Relaxed point defects in TaPO5 (Pnma)

Each is one defect in a periodic cell, named by the atoms that it adds and removes. Nearby atoms may have rearranged, and its site needn't be the most stable one. Unless it was free, the lattice is the bulk crystal's, which may come from another functional.

One O vacancy (O79P16Ta16, charge +2), loosely relaxed in r2SCAN:
111
Lattice="0 10.7319 6.7211 0 10.7319 -6.7211 -11.3279 0 6.7211" pbc="T T T"
O -0.877 12.075 -4.455
O -3.207 12.14 -3.571
P -1.729 6.703 -3.15
P -1.744 12.076 -3.168
O -1.455 7.992 -2.404
O -1.498 10.802 -2.386
O -1.349 13.298 -2.361
O -1.396 5.491 -2.278
Ta -0.726 9.404 -1.159
Ta -0.701 4.01 -1.127
O -4.756 9.415 -1.077
O -4.801 14.693 -1.056
Ta -0.726 14.742 -1.092
O -7.181 10.795 -0.979
O -2.469 14.784 -0.264
O -2.431 9.343 -0.2
P -7.392 12.062 -0.182
O -0.016 2.429 -0.075
O -2.392 4.03 -0.136
O -0.121 16.273 -0.103
O -0.036 13.474 0.101
P -3.893 4.037 0.206
P -3.912 9.377 0.199
P -3.932 14.745 0.199
O -8.863 12.097 0.315
O -4.216 2.785 0.992
O -4.231 5.3 0.971
O -4.237 8.128 0.995
O -4.158 10.638 1.008
O -4.126 13.496 1.039
O -4.213 16.012 0.98
O -4.148 18.883 1.011
O -6.659 6.702 1.118
O -6.509 12.08 1.064
Ta -10.488 12.334 1.347
O -1.011 6.682 2.111
Ta -4.963 1.35 2.223
Ta -5.033 6.707 2.211
O -10.002 10.578 2.168
Ta -4.901 12.053 2.239
Ta -4.927 17.446 2.225
O -0.876 11.985 2.347
O -0.897 17.413 2.283
O -9.853 8.096 2.379
O -9.91 13.695 2.431
O -9.898 16.178 2.567
P -9.617 9.41 3.1
O -3.272 6.654 3.161
O -3.182 11.948 3.246
O -3.2 17.379 3.178
P -9.534 14.939 3.327
O -5.664 0.001 3.361
O -5.692 2.68 3.352
O -5.676 5.357 3.369
P -1.792 6.526 3.394
O -5.707 8.055 3.358
O -5.663 10.732 3.361
O -5.619 13.41 3.363
O -5.652 16.108 3.354
O -5.633 18.785 3.369
O -8.126 4.082 3.544
O -8.145 9.516 3.476
P -1.709 12.058 3.622
O -8.055 14.807 3.56
O -1.426 5.291 4.159
O -1.42 7.774 4.287
O -1.474 13.372 4.341
O -10.429 4.051 4.439
O -10.451 9.48 4.374
Ta -6.4 4.018 4.498
Ta -6.426 9.41 4.484
Ta -6.294 14.756 4.51
Ta -6.364 20.112 4.497
O -1.323 10.89 4.555
O -10.315 14.782 4.611
Ta -0.84 9.135 5.374
O -4.668 14.761 5.603
O -7.177 2.578 5.709
O -7.114 5.451 5.743
O -7.2 7.966 5.682
O -4.817 9.383 5.657
O -7.17 10.824 5.714
O -7.089 13.334 5.726
O -7.11 18.677 5.729
O -7.097 16.162 5.751
O -2.462 9.367 6.407
P -7.394 6.718 6.523
P -7.414 12.086 6.523
P -7.434 17.425 6.516
O -11.293 7.985 6.616
O -11.326 10.729 6.723
O -11.203 5.187 6.828
O -11.311 19.032 6.795
P -3.934 9.4 6.903
O -8.895 12.12 6.922
O -8.935 17.434 6.857
O -8.858 6.68 6.985
O -4.147 10.666 7.702
Ta -10.6 6.719 7.814
O -6.526 6.77 7.778
O -6.571 12.049 7.799
Ta -10.601 12.061 7.88
Ta -10.624 17.453 7.851
O -9.927 15.976 9.004
O -9.981 8.171 9.076
O -9.827 10.666 9.112
O -9.874 13.476 9.123
P -9.584 9.389 9.889
P -9.597 14.762 9.872
O -8.121 9.32 10.292
O -10.451 9.387 11.175

One O vacancy (O79P16Ta16, charge +1, atomic moments summing to 0.6 μB), loosely relaxed in r2SCAN:
111
Lattice="0 10.7319 6.7211 0 10.7319 -6.7211 -11.3279 0 6.7211" pbc="T T T"
O -0.762 12.281 -4.352
O -3.157 12.068 -3.686
O -5.66 10.773 -3.326
P -1.729 12.101 -3.162
O -1.432 10.784 -2.471
O -1.454 5.389 -2.421
O -1.397 7.905 -2.355
O -1.465 16.124 -2.416
O -1.563 13.286 -2.234
Ta -0.721 9.414 -1.163
Ta -0.692 4.033 -1.137
O -4.723 14.758 -1.087
Ta -0.756 14.752 -1.087
O -4.804 9.483 -1.041
O -7.244 10.818 -0.962
O -2.458 9.381 -0.263
O -2.436 3.993 -0.232
P -7.404 12.091 -0.154
O -0.036 5.44 -0.058
O -2.438 14.84 -0.128
O -0.055 10.794 -0.046
O -0.016 18.807 0.015
P -3.909 4.025 0.179
P -3.916 9.406 0.2
P -3.932 14.776 0.22
O -8.862 12.187 0.351
O -4.232 2.757 0.943
O -4.165 5.269 1.003
O -6.555 6.645 1.044
O -4.21 8.132 0.967
Ta -10.672 11.976 1.039
O -4.183 13.501 0.999
O -4.274 16.014 1.021
O -4.195 18.855 0.998
O -4.125 10.643 1.054
O -6.518 12.047 1.087
Ta -4.953 1.347 2.21
Ta -4.963 6.703 2.201
O -0.916 6.688 2.242
Ta -4.912 12.077 2.247
O -0.933 17.417 2.243
O -0.914 12.083 2.271
Ta -4.974 17.464 2.251
O -9.914 8.178 2.364
O -9.897 10.693 2.391
O -3.23 6.696 3.142
P -9.566 4.012 3.178
P -9.586 9.417 3.176
O -3.201 12.127 3.216
P -9.593 14.762 3.177
O -3.23 17.437 3.185
O -5.681 8.062 3.314
O -5.613 2.703 3.362
O -5.665 5.383 3.369
O -5.641 10.748 3.383
O -5.648 13.433 3.36
O -5.722 16.127 3.376
O -5.651 18.826 3.381
P -1.758 6.645 3.51
O -8.103 9.42 3.53
O -8.117 14.662 3.518
P -1.745 17.409 3.543
O -8.086 4.034 3.561
P -1.718 12.047 3.568
O -1.454 7.893 4.343
O -1.46 10.739 4.297
O -1.349 13.234 4.439
O -10.469 14.631 4.414
O -10.387 4.02 4.47
Ta -6.355 4.031 4.502
O -10.392 9.41 4.472
Ta -6.375 9.385 4.482
Ta -6.363 14.749 4.506
Ta -6.394 20.158 4.511
Ta -0.764 9.289 5.518
O -4.752 9.337 5.611
O -4.758 14.811 5.624
O -7.105 2.593 5.741
O -7.136 7.951 5.698
O -7.099 10.804 5.747
O -7.111 13.317 5.737
O -7.217 16.165 5.69
O -7.108 18.683 5.715
O -7.088 5.442 5.767
P -7.405 6.713 6.532
O -2.453 9.387 6.501
P -7.409 12.061 6.538
P -7.424 17.43 6.507
O -0.054 10.756 6.657
O -11.291 16.141 6.655
O -11.238 2.788 6.842
O -11.304 8.13 6.754
O -11.317 13.463 6.771
O -8.89 6.699 6.911
P -3.935 9.372 6.901
O -8.892 12.051 6.917
O -8.885 17.487 6.951
O -4.253 10.63 7.684
Ta -10.62 6.745 7.815
O -6.593 6.765 7.826
O -6.597 12.076 7.836
Ta -10.615 12.068 7.858
Ta -10.612 17.438 7.866
O -9.906 5.231 9.04
O -9.851 8.075 9.132
O -9.93 10.586 9.06
O -9.852 13.475 9.115
O -9.889 15.992 9.086
P -9.589 9.363 9.893
O -8.113 9.419 10.275
O -10.422 9.358 11.179

One O vacancy (O79P16Ta16), loosely relaxed in r2SCAN:
111
Lattice="0 10.7319 6.7211 0 10.7319 -6.7211 -11.3279 0 6.7211" pbc="T T T"
O -0.804 12.249 -4.327
O -3.18 12.028 -3.663
P -1.751 12.069 -3.123
O -1.453 5.39 -2.449
O -1.396 7.902 -2.356
O -1.441 10.767 -2.421
O -1.473 16.19 -2.357
O -1.619 13.272 -2.211
Ta -0.687 14.743 -1.161
Ta -0.717 4.054 -1.135
Ta -0.684 9.356 -1.11
O -4.774 9.479 -1.064
O -4.708 14.762 -1.085
O -7.22 10.82 -0.964
O -2.485 4.005 -0.285
O -2.443 9.359 -0.231
P -7.397 12.094 -0.162
O -0.08 5.457 -0.058
O -2.399 14.835 -0.148
O -0.001 0.058 0.027
O -0.041 10.774 -0.019
O -0.009 18.806 0.018
P -3.962 4.027 0.132
P -3.907 9.411 0.196
P -3.881 14.778 0.207
O -8.855 12.194 0.324
O -4.242 2.765 0.936
O -4.186 5.273 0.977
O -6.553 6.642 1.05
O -4.23 8.144 0.967
O -4.129 10.655 1.034
O -4.157 13.508 0.998
O -4.237 16.015 1.015
O -4.195 18.858 0.992
Ta -10.628 12.093 1.142
O -6.514 12.059 1.082
Ta -4.949 1.352 2.201
Ta -4.943 6.699 2.196
Ta -4.911 12.096 2.243
Ta -4.971 17.444 2.245
O -0.94 17.43 2.227
O -0.893 6.717 2.295
O -0.918 12.086 2.268
O -9.92 8.198 2.357
O -9.872 10.721 2.436
P -9.683 14.49 2.968
O -3.216 6.729 3.144
P -9.565 4.02 3.194
P -9.582 9.423 3.185
O -3.201 12.116 3.217
O -3.233 17.443 3.183
O -5.679 8.049 3.318
O -5.667 13.431 3.346
O -5.758 16.117 3.343
O -5.673 0.04 3.379
O -5.612 2.703 3.357
O -5.643 5.377 3.364
O -5.634 10.743 3.369
O -5.648 18.817 3.376
O -8.095 9.404 3.537
O -8.192 14.626 3.504
P -1.744 17.416 3.53
O -8.083 4.035 3.573
P -1.747 6.71 3.558
P -1.716 12.066 3.569
O -1.433 10.787 4.334
O -10.546 14.587 4.299
O -1.461 7.968 4.373
O -1.362 13.277 4.408
Ta -6.497 14.744 4.444
O -10.386 4.026 4.487
Ta -6.337 4.032 4.504
O -10.379 9.393 4.489
Ta -6.363 9.385 4.47
Ta -6.379 20.156 4.503
O -4.731 9.339 5.6
Ta -0.719 9.372 5.59
O -4.836 14.8 5.608
O -7.085 2.594 5.731
O -7.132 7.96 5.703
O -7.089 10.803 5.741
O -7.148 13.312 5.725
O -7.23 16.18 5.682
O -7.089 18.692 5.725
O -7.079 5.451 5.752
P -7.401 6.716 6.527
O -2.439 9.417 6.532
P -7.413 12.055 6.533
P -7.418 17.438 6.511
O -11.286 13.454 6.747
O -11.245 16.12 6.658
O -11.284 2.797 6.837
O -11.286 8.089 6.782
O -8.881 6.69 6.917
P -3.928 9.376 6.901
O -8.89 12.028 6.928
O -8.876 17.505 6.961
O -4.267 10.633 7.677
O -6.58 6.76 7.814
O -6.595 12.084 7.825
Ta -10.589 6.663 7.889
Ta -10.619 12.071 7.855
Ta -10.611 17.43 7.859
O -9.938 5.136 8.968
O -9.924 10.59 9.078
O -9.857 13.491 9.12
O -9.882 16.011 9.113
O -9.841 8.071 9.15
P -9.585 9.365 9.905
O -8.105 9.412 10.284
O -10.406 9.374 11.201
